Relaxed structures: Fm-3m LaH2(110) on Fm-3m TaN(100)

4 cells of LaH2(110) on 9 of TaN(100), with [1-11] along [011]; the film is strained by +0.9% and −4.9% in the plane and +0.5% along its normal. The learned potential PET-MAD placed the film on the substrate, for up to three pairs of terminations. DFT then relaxed up to 6 Å on each side of the interface, with the rest of the substrate held and the rest of the film rigid, and the same atoms of each slab alone.

The interface (48 H, 24 La, 54 N and 54 Ta atoms), relaxed in r2SCAN+rVV10:
180
Lattice="-9.3095 0 0 -3.1032 -9.3095 0 0 0 38.4" pbc="T T F"
N -9.587 -6.307 7.118
N -6.484 -6.307 7.118
N -3.381 -6.307 7.118
N -9.587 -3.204 7.118
N -6.484 -3.204 7.118
N -3.381 -3.204 7.118
N -6.484 -0.101 7.118
N -3.381 -0.101 7.118
N -0.277 -0.101 7.118
Ta -11.14 -7.862 7.48
Ta -8.037 -7.862 7.48
Ta -4.934 -7.862 7.48
Ta -8.037 -4.759 7.48
Ta -4.934 -4.759 7.48
Ta -1.831 -4.759 7.48
Ta -8.037 -1.655 7.48
Ta -4.934 -1.655 7.48
Ta -1.831 -1.655 7.48
Ta -9.547 -6.285 9.405
Ta -6.444 -6.285 9.405
Ta -3.341 -6.285 9.405
Ta -9.547 -3.182 9.405
Ta -6.444 -3.182 9.405
Ta -3.341 -3.182 9.405
Ta -6.444 -0.079 9.405
Ta -3.341 -0.079 9.405
Ta -0.238 -0.079 9.405
N -11.098 -7.833 9.656
N -7.995 -7.833 9.656
N -4.892 -7.833 9.656
N -7.995 -4.73 9.656
N -4.892 -4.73 9.656
N -1.789 -4.73 9.656
N -7.995 -1.627 9.656
N -4.892 -1.627 9.656
N -1.789 -1.627 9.656
N -9.61 -6.299 11.66
N -6.507 -6.299 11.66
N -3.404 -6.299 11.66
N -9.61 -3.196 11.66
N -6.507 -3.196 11.66
N -3.404 -3.196 11.66
N -6.507 -0.093 11.66
N -3.404 -0.093 11.66
N -0.301 -0.093 11.66
Ta -11.154 -7.848 11.871
Ta -8.05 -7.848 11.871
Ta -4.947 -7.848 11.871
Ta -8.05 -4.745 11.871
Ta -4.947 -4.745 11.871
Ta -1.844 -4.745 11.871
Ta -8.05 -1.641 11.871
Ta -4.947 -1.641 11.871
Ta -1.844 -1.641 11.871
Ta -9.379 -9.164 13.84
Ta -3.146 -6.082 13.832
Ta -6.269 -6.033 13.843
Ta -3.115 -2.955 13.847
Ta -6.186 -9.233 13.852
Ta -3.116 -9.195 13.851
Ta -9.31 -6.102 13.854
Ta -9.38 -2.972 13.857
Ta -6.206 -3.011 13.856
N -7.757 -7.675 14.083
N -10.903 -7.61 14.077
N -4.708 -7.628 14.076
N -1.593 -4.557 14.12
N -7.816 -4.5 14.112
N -4.657 -4.526 14.113
N -7.789 -1.465 14.117
N -4.703 -1.415 14.071
N -1.562 -1.427 14.163
N -9.518 -9.18 16.044
N -3.182 -9.26 16.099
N -6.278 -9.244 16.129
N -9.41 -6.187 16.101
N -3.225 -6.194 16.054
N -6.279 -6.135 16.105
N -9.433 -3.078 16.106
N -6.224 -3.056 16.131
N -3.174 -2.954 16.148
Ta -11.063 -7.708 16.296
Ta -7.869 -7.732 16.285
Ta -4.782 -7.684 16.311
Ta -7.871 -4.581 16.327
Ta -4.641 -4.605 16.334
Ta -4.825 -1.353 16.263
Ta -1.695 -4.649 16.363
Ta -7.835 -1.536 16.364
Ta -1.579 -1.476 16.417
Ta -6.388 -6.048 18.22
Ta -9.194 -9.24 18.275
Ta -3.02 -6.085 18.347
Ta -9.389 -5.955 18.284
Ta -6.303 -3.041 18.33
Ta -2.956 -0.01 18.335
Ta -3.313 -9.171 18.394
N -10.856 -7.668 18.392
Ta -3.352 -3.051 18.36
Ta -9.181 -2.901 18.379
N -4.668 -1.474 18.438
N -7.773 -7.641 18.483
N -4.742 -7.53 18.493
N -4.787 -4.662 18.547
N -7.823 -4.528 18.621
N -1.568 -4.411 18.57
N -7.748 -1.288 18.566
N -1.604 -1.626 18.673
H -5.819 -0.148 20.123
H -3.425 -9.102 20.319
H -2.732 -5.96 20.302
H -3.739 -3.104 20.332
H -8.854 -2.838 20.288
La -7.856 -7.629 21.02
La -4.889 -5.306 21.006
La -1.597 -3.478 20.961
La -7.72 -0.882 21.058
H -7.122 -5.492 21.221
H -10.173 -7.99 21.287
H -5.572 -7.499 21.299
La -4.76 -8.962 22.846
H -2.301 -2.007 22.799
H -7.148 -8.981 22.916
H -4.042 -6.636 22.924
La -4.698 -1.994 22.869
H -11.704 -8.991 22.962
La -10.968 -6.692 22.953
H -10.254 -4.431 22.998
La -7.885 -4.283 22.989
H -5.507 -4.229 23.024
H -7.058 -2.029 23.02
H -8.599 -6.58 23.056
H -10.253 -7.792 24.936
H -5.447 -7.831 24.877
H -7.15 -5.469 24.927
La -4.74 -5.466 24.943
H -4.061 -3.104 24.88
La -1.65 -3.125 24.911
H -5.435 -0.874 24.88
H -0.945 -0.802 24.925
La -7.858 -7.832 24.955
H -2.361 -5.463 24.969
H -8.581 -3.122 25.002
La -7.856 -0.828 24.958
H -11.669 -8.972 26.945
H -7.136 -8.958 26.944
La -4.746 -8.964 26.938
La -10.952 -6.636 26.938
H -8.566 -6.644 26.945
H -4.033 -6.631 26.944
H -10.24 -4.303 26.944
La -7.849 -4.309 26.938
H -5.463 -4.317 26.945
H -7.136 -1.976 26.944
La -4.746 -1.982 26.938
H -2.36 -1.99 26.945
H -10.226 -7.816 28.953
La -7.851 -7.802 28.984
H -5.481 -7.785 28.956
H -7.123 -5.488 28.953
La -4.748 -5.474 28.984
H -2.377 -5.458 28.956
H -4.02 -3.161 28.953
H -8.584 -3.131 28.956
La -1.645 -3.147 28.984
La -7.851 -0.82 28.984
H -5.481 -0.803 28.956
H -0.917 -0.834 28.953
La -4.747 -8.961 30.774
La -10.954 -6.633 30.774
La -7.85 -4.306 30.774
La -4.747 -1.978 30.774
H -7.102 -9.044 31.015
H -11.705 -8.884 31.012
H -3.999 -6.716 31.015
H -8.601 -6.557 31.012
H -10.205 -4.389 31.015
H -5.498 -4.23 31.012
H -7.102 -2.062 31.015
H -2.395 -1.902 31.012

The strained slab of Fm-3m LaH2(110) alone (48 H and 24 La atoms), relaxed in r2SCAN+rVV10:
72
Lattice="-9.3095 0 0 -3.1032 -9.3095 0 0 0 24" pbc="T T F"
H -10.434 -7.485 6.963
H -5.702 -7.352 6.964
H -7.332 -5.159 6.964
H -2.599 -5.024 6.964
H -4.229 -2.831 6.964
H -8.806 -2.697 6.965
H -1.125 -0.503 6.964
H -5.703 -0.37 6.965
La -8.068 -7.42 7.126
La -4.966 -5.092 7.125
La -1.863 -2.763 7.126
La -8.069 -0.436 7.126
H -11.889 -8.582 8.971
H -7.351 -8.585 8.97
La -4.965 -8.583 8.963
La -11.172 -6.255 8.962
H -8.786 -6.255 8.97
H -4.248 -6.257 8.97
H -10.454 -3.929 8.97
La -8.068 -3.928 8.962
H -5.683 -3.928 8.97
H -7.351 -1.602 8.97
La -4.965 -1.601 8.962
H -2.58 -1.6 8.971
H -10.467 -7.415 11
La -8.068 -7.421 11.007
H -5.669 -7.426 11.001
H -7.364 -5.088 11
La -4.964 -5.094 11.007
H -2.566 -5.099 11.001
H -8.772 -2.771 11.001
H -4.261 -2.76 11
La -1.861 -2.766 11.007
La -8.068 -0.439 11.007
H -5.669 -0.444 11.001
H -1.157 -0.433 11
H -11.886 -8.593 13.005
H -7.353 -8.579 13.005
La -4.963 -8.585 12.999
La -11.169 -6.257 12.999
H -8.783 -6.265 13.005
H -4.25 -6.252 13.005
H -10.456 -3.924 13.005
La -8.066 -3.93 12.999
H -5.68 -3.938 13.005
H -7.353 -1.597 13.005
La -4.962 -1.603 12.999
H -2.576 -1.611 13.005
H -10.443 -7.437 15.014
La -8.068 -7.423 15.045
H -5.697 -7.406 15.017
H -7.34 -5.109 15.014
La -4.965 -5.095 15.045
H -2.594 -5.079 15.017
H -8.8 -2.752 15.017
H -4.237 -2.782 15.014
La -1.861 -2.768 15.045
H -1.133 -0.454 15.014
La -8.068 -0.441 15.045
H -5.697 -0.424 15.017
La -4.964 -8.582 16.835
La -11.17 -6.254 16.835
La -8.067 -3.927 16.835
La -4.964 -1.599 16.835
H -7.319 -8.665 17.076
H -11.921 -8.505 17.073
H -4.215 -6.337 17.076
H -8.818 -6.178 17.073
H -10.422 -4.01 17.076
H -5.715 -3.85 17.073
H -7.319 -1.683 17.076
H -2.612 -1.523 17.073
